Relaxed structures from a DFT study of the reaction Ge (adatom) + Sb (top layer) → Ge (top layer) + Sb (adatom) (incorporation of an adatom) on clean Si(001)-2×1, with its top layer of Sb

They can include metastable forms and reference structures, such as a clean host or a free molecule. Learned potentials proposed many of the starting structures, and made any amorphous part.

A slab (GeH32Sb16Si96), relaxed in r2SCAN+rVV10 with the first 64 atoms held:
145
Lattice="15.3748 0 0 0 15.3748 0 0 0 25" pbc="T T F"
H 1.922 0.789 6
H 5.766 0.789 6
H 9.609 0.789 6
H 13.453 0.789 6
H 1.922 3.055 6
H 5.766 3.055 6
H 9.609 3.055 6
H 13.453 3.055 6
H 1.922 4.633 6
H 5.766 4.633 6
H 9.609 4.633 6
H 13.453 4.633 6
H 1.922 6.899 6
H 5.766 6.899 6
H 9.609 6.899 6
H 13.453 6.899 6
H 1.922 8.476 6
H 5.766 8.476 6
H 9.609 8.476 6
H 13.453 8.476 6
H 1.922 10.742 6
H 5.766 10.742 6
H 9.609 10.742 6
H 13.453 10.742 6
H 1.922 12.32 6
H 5.766 12.32 6
H 9.609 12.32 6
H 13.453 12.32 6
H 1.922 14.586 6
H 5.766 14.586 6
H 9.609 14.586 6
H 13.453 14.586 6
Si 1.922 1.922 6.968
Si 5.766 1.922 6.968
Si 9.609 1.922 6.968
Si 13.453 1.922 6.968
Si 1.922 5.766 6.968
Si 5.766 5.766 6.968
Si 9.609 5.766 6.968
Si 13.453 5.766 6.968
Si 1.922 9.609 6.968
Si 5.766 9.609 6.968
Si 9.609 9.609 6.968
Si 13.453 9.609 6.968
Si 1.922 13.453 6.968
Si 5.766 13.453 6.968
Si 9.609 13.453 6.968
Si 13.453 13.453 6.968
Si 0 1.922 8.327
Si 3.844 1.922 8.327
Si 7.687 1.922 8.327
Si 11.531 1.922 8.327
Si 0 5.766 8.327
Si 3.844 5.766 8.327
Si 7.687 5.766 8.327
Si 11.531 5.766 8.327
Si 0 9.609 8.327
Si 3.844 9.609 8.327
Si 7.687 9.609 8.327
Si 11.531 9.609 8.327
Si 0 13.453 8.327
Si 3.844 13.453 8.327
Si 7.687 13.453 8.327
Si 11.531 13.453 8.327
Si 3.874 0 9.687
Si 7.66 0 9.685
Si 11.556 0 9.686
Si 15.345 0 9.686
Si 3.887 3.845 9.688
Si 7.653 3.846 9.691
Si 11.54 3.841 9.677
Si 15.357 3.84 9.675
Si 3.88 7.687 9.688
Si 7.662 7.687 9.691
Si 11.55 7.687 9.678
Si 15.349 7.687 9.676
Si 3.887 11.53 9.688
Si 7.653 11.528 9.691
Si 11.54 11.534 9.677
Si 15.356 11.535 9.675
Si 1.921 0 10.972
Si 9.608 0 10.977
Si 1.934 3.835 10.964
Si 9.598 3.849 10.982
Si 1.921 7.687 10.963
Si 9.614 7.687 10.98
Si 1.934 11.54 10.964
Si 9.598 11.525 10.983
Si 5.768 0 11.119
Si 13.45 0 11.117
Si 13.449 3.81 11.068
Si 5.768 3.861 11.147
Si 5.768 7.687 11.132
Si 13.452 7.687 11.089
Si 5.768 11.514 11.147
Si 13.449 11.565 11.068
Si 1.923 1.921 12.297
Si 9.603 1.924 12.298
Si 1.935 5.761 12.278
Si 9.582 5.77 12.309
Si 1.935 9.614 12.278
Si 9.582 9.604 12.31
Si 1.924 13.454 12.297
Si 9.604 13.451 12.298
Si 13.437 5.727 12.432
Si 13.437 9.648 12.432
Si 5.774 1.922 12.522
Si 13.446 1.922 12.512
Si 5.775 13.452 12.521
Si 13.446 13.453 12.512
Si 5.8 5.791 12.564
Si 5.8 9.583 12.564
Si 0.103 1.926 13.745
Si 3.739 1.92 13.747
Si 0.072 5.652 13.654
Si 11.452 5.691 13.689
Si 0.071 9.724 13.654
Si 11.452 9.683 13.689
Si 0.103 13.45 13.744
Si 3.739 13.455 13.747
Si 7.799 1.939 13.762
Si 11.418 1.93 13.751
Si 3.724 5.775 13.773
Si 7.824 5.891 13.84
Si 7.823 9.483 13.841
Si 3.724 9.599 13.773
Si 7.8 13.437 13.761
Si 11.418 13.444 13.751
Sb 0.257 7.688 15.168
Sb 11.185 7.687 15.25
Sb 0.439 0 15.425
Sb 3.391 0 15.432
Sb 8.138 0 15.432
Sb 11.089 0 15.427
Sb 0.425 3.844 15.448
Sb 3.387 3.837 15.435
Sb 11.098 3.849 15.449
Sb 8.141 3.875 15.431
Sb 0.425 11.532 15.447
Sb 3.387 11.538 15.436
Sb 8.141 11.5 15.431
Sb 11.097 11.525 15.449
Sb 3.264 7.687 15.48
Ge 8.178 7.687 15.481
Sb 13.443 7.683 17.024

A slab (GeH32Sb16Si96), relaxed in r2SCAN+rVV10 with the first 64 atoms held:
145
Lattice="15.3748 0 0 0 15.3748 0 0 0 25" pbc="T T F"
H 1.922 0.789 6
H 5.766 0.789 6
H 9.609 0.789 6
H 13.453 0.789 6
H 1.922 3.055 6
H 5.766 3.055 6
H 9.609 3.055 6
H 13.453 3.055 6
H 1.922 4.633 6
H 5.766 4.633 6
H 9.609 4.633 6
H 13.453 4.633 6
H 1.922 6.899 6
H 5.766 6.899 6
H 9.609 6.899 6
H 13.453 6.899 6
H 1.922 8.476 6
H 5.766 8.476 6
H 9.609 8.476 6
H 13.453 8.476 6
H 1.922 10.742 6
H 5.766 10.742 6
H 9.609 10.742 6
H 13.453 10.742 6
H 1.922 12.32 6
H 5.766 12.32 6
H 9.609 12.32 6
H 13.453 12.32 6
H 1.922 14.586 6
H 5.766 14.586 6
H 9.609 14.586 6
H 13.453 14.586 6
Si 1.922 1.922 6.968
Si 5.766 1.922 6.968
Si 9.609 1.922 6.968
Si 13.453 1.922 6.968
Si 1.922 5.766 6.968
Si 5.766 5.766 6.968
Si 9.609 5.766 6.968
Si 13.453 5.766 6.968
Si 1.922 9.609 6.968
Si 5.766 9.609 6.968
Si 9.609 9.609 6.968
Si 13.453 9.609 6.968
Si 1.922 13.453 6.968
Si 5.766 13.453 6.968
Si 9.609 13.453 6.968
Si 13.453 13.453 6.968
Si 0 1.922 8.327
Si 3.844 1.922 8.327
Si 7.687 1.922 8.327
Si 11.531 1.922 8.327
Si 0 5.766 8.327
Si 3.844 5.766 8.327
Si 7.687 5.766 8.327
Si 11.531 5.766 8.327
Si 0 9.609 8.327
Si 3.844 9.609 8.327
Si 7.687 9.609 8.327
Si 11.531 9.609 8.327
Si 0 13.453 8.327
Si 3.844 13.453 8.327
Si 7.687 13.453 8.327
Si 11.531 13.453 8.327
Si 3.875 0 9.687
Si 7.661 0 9.689
Si 11.553 0 9.691
Si 15.344 0 9.686
Si 3.871 3.843 9.682
Si 7.654 3.842 9.678
Si 11.564 3.841 9.677
Si 15.35 3.842 9.681
Si 3.874 7.687 9.686
Si 7.664 7.687 9.688
Si 11.556 7.687 9.689
Si 15.344 7.687 9.687
Si 3.871 11.532 9.682
Si 7.654 11.533 9.678
Si 11.564 11.533 9.678
Si 15.35 11.532 9.681
Si 9.609 3.83 10.948
Si 9.609 11.544 10.949
Si 1.921 0 10.969
Si 9.605 0 10.988
Si 1.923 3.843 10.97
Si 1.922 7.687 10.97
Si 9.61 7.687 10.988
Si 1.923 11.532 10.97
Si 5.769 0 11.121
Si 13.449 0 11.119
Si 5.763 3.839 11.113
Si 13.458 3.835 11.107
Si 5.771 7.687 11.116
Si 13.449 7.687 11.121
Si 5.763 11.536 11.113
Si 13.458 11.539 11.107
Si 1.921 1.921 12.291
Si 9.603 1.931 12.302
Si 9.602 5.738 12.281
Si 1.924 5.765 12.29
Si 1.924 9.61 12.29
Si 9.602 9.637 12.281
Si 9.603 13.444 12.303
Si 1.921 13.453 12.291
Si 5.77 1.924 12.52
Si 13.449 1.923 12.518
Si 5.769 5.76 12.508
Si 13.46 5.752 12.507
Si 5.769 9.615 12.508
Si 13.46 9.622 12.507
Si 5.77 13.451 12.52
Si 13.449 13.452 12.518
Si 0.109 1.922 13.744
Si 3.735 1.921 13.742
Si 11.423 5.684 13.728
Si 0.112 5.762 13.745
Si 3.738 5.763 13.741
Si 0.112 9.613 13.745
Si 3.738 9.612 13.741
Si 11.423 9.691 13.729
Si 0.109 13.453 13.744
Si 3.735 13.453 13.743
Si 11.419 1.936 13.755
Si 7.794 1.954 13.767
Si 7.796 5.728 13.756
Si 7.796 9.647 13.756
Si 7.794 13.42 13.767
Si 11.419 13.438 13.755
Ge 8.262 7.687 15.013
Sb 11.269 7.687 15.322
Sb 0.446 0 15.428
Sb 3.398 0 15.427
Sb 8.132 0 15.422
Sb 11.082 0 15.423
Sb 0.448 3.842 15.43
Sb 3.398 3.843 15.427
Sb 0.451 7.687 15.426
Sb 3.404 7.687 15.422
Sb 0.448 11.533 15.43
Sb 3.398 11.531 15.427
Sb 11.078 3.837 15.481
Sb 8.146 3.864 15.496
Sb 8.147 11.511 15.496
Sb 11.078 11.538 15.482
Sb 9.287 7.687 17.319
